Crystal record: WV2MoSe8 (Cm)

WV2MoSe8 was modelled from WV3Se8 (Cm; itself a constructed crystal) by replacing 33.3% of the V by Mo in an ordered pattern.

The geometry is from rev-vdW-DF2 (VASP, 500 eV cutoff) under symmetry constraints. Single-point runs followed with r2SCAN+D3(BJ) (GPAW).

Computing times, on virtual CPUs of a shared Intel Xeon server
Method | k-points | One run
rev-vdW-DF2 (VASP) | 9×9×3 | not given
r2SCAN+D3(BJ) (GPAW) | 9×9×3 | 11 min on 8 CPUs
v2-sregTM (VASP) | 9×9×3 | not given
HSE06+D3(BJ) (VASP) | 5×5×2 | not given
PBEsol+DMFT (w2dynamics) | 10×10×4 | not given
One run is the wall time to compute the 12-atom cell from scratch, at fixed geometry with those k-points, plus any analysis of its bands, orbitals and charges, which differs between methods. DMFT's k-points and times are for primitive cells, which can have fewer atoms, and one run covers its bands and all the iterations of its loop.

The density of states is a broadened average over interpolated bands, and can be 20% or more from the value at the Fermi level itself.

data_WV2MoSe8
_symmetry_space_group_name_H-M 'Cm'
_symmetry_Int_Tables_number 8
_cell_length_a 12.78
_cell_length_b 3.311
_cell_length_c 11.472
_cell_angle_alpha 90
_cell_angle_beta 98.75
_cell_angle_gamma 90
loop_
_atom_site_label
_atom_site_fract_x
_atom_site_fract_y
_atom_site_fract_z
Mo1 0.0007 0 0.0043
V1 0 0 0.5079
V2 0.5004 0 0.2437
Se1 0.1229 0 0.3569
Se2 0.1327 0 0.8586
Se3 0.3711 0 0.5611
Se4 0.3685 0 0.066
Se5 0.6332 0 0.1113
Se6 0.6295 0 0.6047
Se7 0.8683 0 0.8139
Se8 0.8782 0 0.3157
W1 0.5004 0 0.7527

Formation energy (eV/atom): rev-vdW-DF2 gives −0.661
Volume per atom (Å³): rev-vdW-DF2 gives 19.99
Density of states within 0.4 eV of E_F (states/eV per atom): rev-vdW-DF2 gives 0.45, r2SCAN+D3(BJ) gives 0.38

It has no band gap in rev-vdW-DF2, and the states at the Fermi level are mainly V d. Dynamical mean-field theory (PBEsol+DMFT in w2dynamics; U = 3.2 eV and J = 0.53 eV on Mo d; U = 4.9 eV and J = 0.64 eV on V d; a static U of 3 eV on Se p) describes the paramagnet at 600 K. Such results depend on U and J, and some true Mott insulators stay metals. The paramagnet is a Fermi liquid. It has a mass enhancement of 1.3 and no large unscreened d moment.